Relaxed structures: R-3c Al2O3(0001) on P-3m1 CaMg2N2(0001)

4 cells of Al2O3(0001) on 7 of CaMg2N2(0001), with [2-1-10] along [5-4-10]; the film is strained by −1.9% and −1.9% in the plane and +1.0% along its normal. The learned potential PET-MAD placed the film on the substrate, for up to three pairs of terminations. DFT then relaxed up to 6 Å on each side of the interface, with the rest of the substrate held and the rest of the film rigid, and the same atoms of each slab alone.

The strained slab of R-3c Al2O3(0001) alone (64 Al and 96 O atoms), relaxed in r2SCAN+rVV10:
160
Lattice="-1.7616 9.1534 0 -7.0463 -6.1023 0 0 0 28.8" pbc="T T F"
Al -6.161 -2.543 6.553
Al -2.638 0.508 6.553
Al -7.042 2.033 6.553
Al -3.518 5.084 6.553
O -5.884 -4.182 6.76
O -7.718 -1.964 6.76
O -4.881 -1.485 6.76
O -2.361 -1.13 6.761
O -6.765 0.395 6.76
O -4.195 1.087 6.76
O -1.358 1.567 6.76
O -8.599 2.613 6.761
O -5.761 3.092 6.76
O -3.242 3.446 6.76
O -5.075 5.664 6.76
O -2.238 6.143 6.76
Al -5.28 -0.001 7.673
Al -1.757 3.05 7.673
Al -6.161 4.576 7.673
Al -2.638 7.627 7.673
Al -7.042 -5.086 7.925
Al -3.519 -2.035 7.925
Al -7.922 -0.509 7.925
Al -4.399 2.542 7.925
O -7.43 -3.53 8.935
O -4.671 -3.149 8.935
O -6.381 -0.951 8.935
O -3.907 -0.479 8.935
O -1.148 -0.098 8.935
O -8.311 1.046 8.935
O -5.552 1.427 8.935
O -2.858 2.1 8.935
O -7.262 3.626 8.935
O -4.788 4.098 8.935
O -2.029 4.479 8.935
O -3.739 6.677 8.935
Al -6.161 -2.543 9.824
Al -2.638 0.508 9.824
Al -7.041 2.033 9.824
Al -3.518 5.084 9.824
Al -5.28 -0.001 10.265
Al -1.757 3.05 10.265
Al -6.161 4.576 10.265
Al -2.638 7.627 10.265
O -5.89 -3.951 11.13
O -7.515 -2.074 11.13
O -5.077 -1.606 11.13
O -2.367 -0.9 11.13
O -6.771 0.626 11.13
O -3.992 0.977 11.13
O -1.554 1.445 11.13
O -8.396 2.503 11.13
O -5.958 2.971 11.13
O -3.248 3.677 11.13
O -4.872 5.554 11.13
O -2.435 6.022 11.13
Al -7.041 -5.086 11.991
Al -3.518 -2.035 11.991
Al -7.922 -0.509 11.991
Al -4.399 2.542 11.991
Al -6.161 -2.543 12.45
Al -2.638 0.508 12.45
Al -7.041 2.033 12.45
Al -3.518 5.084 12.45
O -7.312 -3.68 13.31
O -4.601 -2.972 13.31
O -6.568 -0.979 13.311
O -3.788 -0.629 13.31
O -1.078 0.079 13.31
O -8.192 0.897 13.31
O -5.482 1.605 13.31
O -3.045 2.072 13.311
O -7.449 3.598 13.311
O -4.669 3.948 13.31
O -1.959 4.656 13.31
O -3.926 6.649 13.311
Al -5.279 -0.001 14.171
Al -1.756 3.05 14.171
Al -6.16 4.576 14.171
Al -2.637 7.627 14.171
Al -7.041 -5.086 14.631
Al -3.518 -2.035 14.631
Al -7.922 -0.509 14.631
Al -4.399 2.542 14.631
O -5.753 -4.108 15.491
O -7.72 -2.114 15.49
O -5.009 -1.408 15.49
O -2.23 -1.057 15.491
O -6.634 0.469 15.491
O -4.196 0.937 15.49
O -1.486 1.643 15.49
O -8.6 2.462 15.49
O -5.89 3.168 15.49
O -3.111 3.52 15.491
O -5.077 5.513 15.49
O -2.367 6.219 15.49
Al -6.161 -2.543 16.351
Al -2.637 0.508 16.351
Al -7.041 2.033 16.351
Al -3.518 5.084 16.351
Al -5.28 -0.001 16.81
Al -1.757 3.05 16.81
Al -6.161 4.576 16.81
Al -2.638 7.627 16.81
O -7.243 -3.481 17.671
O -4.807 -3.013 17.671
O -6.431 -1.137 17.671
O -3.72 -0.429 17.671
O -1.284 0.038 17.671
O -8.124 1.096 17.671
O -5.688 1.564 17.671
O -2.908 1.914 17.671
O -7.312 3.439 17.671
O -4.601 4.147 17.671
O -2.164 4.615 17.671
O -3.788 6.49 17.671
Al -7.041 -5.086 18.535
Al -3.518 -2.035 18.535
Al -7.922 -0.509 18.535
Al -4.399 2.542 18.535
Al -6.16 -2.544 18.977
Al -2.637 0.507 18.977
Al -7.041 2.033 18.977
Al -3.518 5.084 18.977
O -5.94 -4.137 19.863
O -7.65 -1.939 19.863
O -4.892 -1.556 19.863
O -2.417 -1.086 19.863
O -6.821 0.44 19.863
O -4.127 1.112 19.863
O -1.369 1.495 19.863
O -8.531 2.638 19.863
O -5.773 3.02 19.863
O -3.297 3.491 19.863
O -5.008 5.689 19.863
O -2.249 6.072 19.863
Al -5.28 -0.001 20.872
Al -1.757 3.05 20.872
Al -6.161 4.576 20.872
Al -2.638 7.627 20.872
Al -7.042 -5.086 21.122
Al -3.519 -2.035 21.122
Al -7.923 -0.51 21.122
Al -4.399 2.541 21.122
O -7.441 -3.601 22.037
O -4.606 -3.124 22.038
O -6.436 -0.906 22.037
O -3.918 -0.55 22.037
O -1.082 -0.073 22.038
O -8.322 0.976 22.037
O -5.486 1.452 22.038
O -2.913 2.145 22.037
O -7.317 3.671 22.037
O -4.799 4.027 22.037
O -1.963 4.503 22.038
O -3.793 6.722 22.037
Al -6.161 -2.543 22.269
Al -2.638 0.508 22.269
Al -7.042 2.033 22.269
Al -3.519 5.084 22.269
